Relaxed structures: I4/mmm Sm2O2Te(103) on Fm-3m CsF(110)

3 cells of Sm2O2Te(103) on 4 of CsF(110), with [33-1] along [1-1-1]; the film is strained by −0.6% and −3.5% in the plane and +1.9% along its normal. The learned potential PET-MAD placed the film on the substrate, for up to three pairs of terminations. DFT then relaxed up to 6 Å on each side of the interface, with the rest of the substrate held and the rest of the film rigid, and the same atoms of each slab alone.

The interface (36 Cs, 36 F, 42 O, 42 Sm and 21 Te atoms), relaxed in r2SCAN+rVV10:
177
Lattice="8.4155 5.9507 0 -8.4155 5.9507 0 0 0 51.2" pbc="T T F"
Cs -0.001 0.001 6.794
Cs -4.209 5.952 6.794
Cs -0.002 5.952 6.794
Cs 4.206 5.952 6.794
F -4.196 2.971 6.993
F 0.012 2.971 6.993
F -4.196 8.922 6.993
F 0.012 8.922 6.993
F -6.319 5.956 8.76
F -2.111 5.956 8.76
F 2.097 5.956 8.76
F 6.305 5.956 8.76
Cs -2.091 2.983 8.911
Cs 2.116 2.983 8.911
Cs -2.091 8.933 8.911
Cs 2.116 8.933 8.911
Cs -4.221 5.95 11.002
Cs -0.013 5.95 11.002
Cs 4.195 5.95 11.002
Cs 8.403 5.95 11.002
F -4.205 2.975 11.06
F 0.003 2.975 11.06
F -4.205 8.925 11.06
F 0.003 8.925 11.06
Cs -2.104 2.975 13.138
Cs 2.104 2.975 13.138
F -6.312 5.951 13.138
F -2.104 5.951 13.138
F 2.104 5.951 13.138
F 6.312 5.951 13.138
Cs -2.104 8.926 13.138
Cs 2.104 8.926 13.138
Cs 0 0 15.242
F -4.208 2.975 15.242
F 0 2.975 15.242
F 4.208 2.975 15.242
Cs -4.208 5.951 15.242
Cs 0 5.951 15.242
Cs 4.208 5.951 15.242
F 0 8.926 15.242
Cs -2.104 2.975 17.346
Cs 2.104 2.975 17.346
F -6.312 5.951 17.346
F -2.104 5.951 17.346
F 2.104 5.951 17.346
F 6.312 5.951 17.346
Cs -2.104 8.926 17.346
Cs 2.104 8.926 17.346
Cs 0.04 5.95 19.35
Cs -4.285 5.95 19.359
Cs -8.348 5.951 19.422
Cs 4.261 5.95 19.36
F 0.032 2.993 19.587
F 4.145 2.967 19.559
F 0.033 8.907 19.586
F 4.146 8.932 19.56
F -2.232 5.95 21.276
F 2.357 5.949 21.398
F 6.456 5.95 21.408
F -6.326 5.949 21.558
Cs -2.142 2.953 21.658
Cs -2.14 8.947 21.652
Cs 2.112 2.996 21.956
Cs 2.118 8.903 21.955
Cs 0.044 5.952 23.011
Cs -4.129 5.957 23.336
Cs 4.449 5.947 23.38
Cs -8.398 5.943 23.58
F -0.344 3.433 23.869
F -0.345 8.471 23.868
F 4.331 3.162 24.045
F 4.329 8.731 24.046
O -1.784 5.95 25.419
O -1.732 1.785 25.673
O -1.732 10.116 25.674
Sm -0.874 3.857 26.073
Sm -0.874 8.047 26.073
Te 1.845 5.949 26.257
Te 1.873 1.895 26.425
Sm 4.515 3.91 26.384
Sm 4.515 7.988 26.382
Te 1.873 10.003 26.426
Sm -3.77 5.95 26.616
Sm 7.434 5.952 26.782
O -2.924 3.935 27.141
O -2.923 7.964 27.142
O 5.242 5.95 27.195
O 4.048 3.942 28.648
O 4.047 7.955 28.646
O -4.255 5.949 28.753
Sm 1.88 3.947 29.307
Sm -6.465 5.945 29.349
Te -0.79 5.952 29.309
Sm 1.879 7.944 29.306
Te -0.809 1.974 29.403
Sm 4.828 5.95 29.443
Te -0.809 9.939 29.407
Sm -3.484 3.917 29.467
Sm -3.484 7.981 29.468
O 2.743 1.986 30.137
O 2.683 5.948 30.104
O 2.743 9.909 30.136
O 1.401 3.986 31.574
O -7.014 5.969 31.574
O 1.401 7.953 31.574
Te 4.943 3.995 32.319
Sm -0.696 4.108 32.253
Te -3.472 5.979 32.319
Sm 7.719 6.091 32.253
Te 4.943 7.962 32.319
Sm -0.696 8.075 32.253
Sm 2.172 1.904 32.386
Sm 2.172 5.871 32.386
Sm 2.172 9.838 32.386
O 0.074 2.026 33.065
O 0.074 5.993 33.065
O 0.074 9.96 33.065
O -1.245 3.986 34.531
O 7.171 5.969 34.531
O -1.245 7.953 34.531
Sm -3.342 4.108 35.21
Sm 5.074 6.091 35.21
Sm -3.342 8.075 35.21
Sm -0.474 1.904 35.342
Te 2.298 3.995 35.276
Sm -0.474 5.871 35.342
Te -6.118 5.979 35.276
Te 2.298 7.962 35.276
Sm -0.474 9.838 35.342
O -2.572 2.026 36.022
O -2.572 5.993 36.022
O -2.572 9.96 36.022
O -3.89 3.986 37.487
O 4.525 5.969 37.487
O -3.89 7.953 37.487
Sm 2.428 2.124 38.166
Te -0.348 3.995 38.233
Te 8.068 5.979 38.233
Sm 2.428 6.091 38.166
Te -0.348 7.962 38.233
Sm 2.428 10.059 38.166
Sm 5.296 3.887 38.299
Sm -3.119 5.871 38.299
Sm 5.296 7.854 38.299
O 3.198 4.009 38.978
O -5.217 5.993 38.978
O 3.198 7.977 38.978
O 1.872 2.047 40.336
O 1.872 6.015 40.336
O 1.872 9.982 40.336
Sm -0.24 2.043 40.963
Sm -0.24 6.01 40.963
Sm -0.24 9.977 40.963
Te -3.021 4.002 41.098
Sm 2.651 4.034 41.127
Sm -5.765 6.018 41.127
Te 5.395 5.986 41.098
Te -3.021 7.969 41.098
Sm 2.651 8.002 41.127
O 0.498 4.03 41.691
O -7.918 6.013 41.691
O 0.498 7.997 41.691
O -0.754 2.044 43.169
O -0.754 6.011 43.169
O -0.754 9.978 43.169
Sm 0.048 0.062 43.811
Sm 0.048 4.029 43.811
Sm 0.048 7.996 43.811
Sm -2.813 2.049 43.903
Te 2.728 2.065 43.947
Te -5.687 4.049 43.947
Sm 5.603 4.032 43.903
Sm -2.813 6.016 43.903
Te 2.728 6.032 43.947
O -2.038 4.028 44.591
O 6.378 6.011 44.591
O -2.038 7.995 44.591

The strained slab of I4/mmm Sm2O2Te(103) alone (42 O, 42 Sm and 21 Te atoms), relaxed in r2SCAN+rVV10:
105
Lattice="8.4155 5.9507 0 -8.4155 5.9507 0 0 0 32" pbc="T T F"
O -1.693 1.976 6.397
O -1.693 5.943 6.397
O -1.693 9.91 6.397
Te 1.93 1.975 7.127
Sm -0.857 3.961 7.122
Te 1.93 5.942 7.127
Sm 7.559 5.945 7.122
Sm -0.857 7.928 7.122
Te 1.93 9.909 7.127
Sm 4.584 3.958 7.22
Sm -3.831 5.942 7.22
Sm 4.584 7.925 7.22
O -2.966 3.958 7.925
O 5.45 5.942 7.925
O -2.966 7.925 7.925
O 4.163 3.957 9.422
O -4.252 5.941 9.422
O 4.163 7.924 9.422
Sm 1.971 3.953 10.034
Sm -6.445 5.937 10.034
Sm 1.971 7.92 10.034
Te -0.736 1.973 10.061
Te -0.736 5.94 10.061
Te -0.736 9.907 10.061
Sm -3.45 3.958 10.206
Sm 4.965 5.941 10.206
Sm -3.45 7.925 10.206
O 2.789 1.972 10.858
O 2.789 5.939 10.858
O 2.789 9.906 10.858
O 1.462 3.977 12.297
O -6.953 5.961 12.297
O 1.462 7.944 12.297
Te 5.005 3.987 13.042
Sm -0.635 4.099 12.976
Te -3.411 5.97 13.042
Sm 7.781 6.083 12.976
Te 5.005 7.954 13.042
Sm -0.635 8.067 12.976
Sm 2.233 1.895 13.108
Sm 2.233 5.862 13.108
Sm 2.233 9.829 13.108
O 0.136 2.017 13.788
O 0.136 5.984 13.788
O 0.135 9.951 13.788
O -1.183 3.977 15.253
O 7.232 5.961 15.253
O -1.183 7.944 15.253
Sm -3.28 4.099 15.932
Sm 5.135 6.083 15.932
Sm -3.28 8.066 15.932
Te 2.359 3.987 15.998
Te -6.056 5.97 15.998
Te 2.359 7.954 15.998
Sm -0.412 1.895 16.065
Sm -0.412 5.862 16.065
Sm -0.412 9.829 16.065
O -2.51 2.017 16.744
O -2.51 5.984 16.744
O -2.51 9.951 16.744
O -3.829 3.977 18.21
O 4.587 5.961 18.21
O -3.829 7.944 18.21
Sm 2.489 2.116 18.889
Sm 2.489 6.083 18.889
Sm 2.489 10.05 18.889
Sm 5.357 3.879 19.021
Te -0.287 3.987 18.955
Sm -3.058 5.862 19.021
Te 8.129 5.97 18.955
Sm 5.357 7.846 19.021
Te -0.287 7.954 18.955
O 3.26 4.001 19.701
O -5.156 5.984 19.701
O 3.26 7.968 19.701
O 1.934 2.039 21.059
O 1.934 6.006 21.059
O 1.934 9.973 21.059
Sm -0.178 2.035 21.685
Sm -0.178 6.002 21.685
Sm -0.178 9.969 21.685
Te -2.959 3.994 21.82
Sm 2.712 4.026 21.849
Sm -5.703 6.009 21.849
Te 5.456 5.977 21.82
Te -2.959 7.961 21.82
Sm 2.712 7.993 21.849
O 0.559 4.021 22.413
O -7.856 6.005 22.413
O 0.559 7.988 22.413
O -0.693 2.035 23.891
O -0.693 6.002 23.891
O -0.693 9.97 23.891
Sm 0.11 4.02 24.534
Sm -8.306 6.004 24.534
Sm 0.11 7.987 24.534
Sm -2.752 2.04 24.625
Sm 5.664 4.024 24.625
Sm -2.752 6.007 24.625
Te 2.79 2.057 24.67
Te -5.626 4.04 24.67
Te 2.79 6.024 24.67
O -1.976 4.019 25.314
O 6.439 6.003 25.314
O -1.976 7.986 25.314
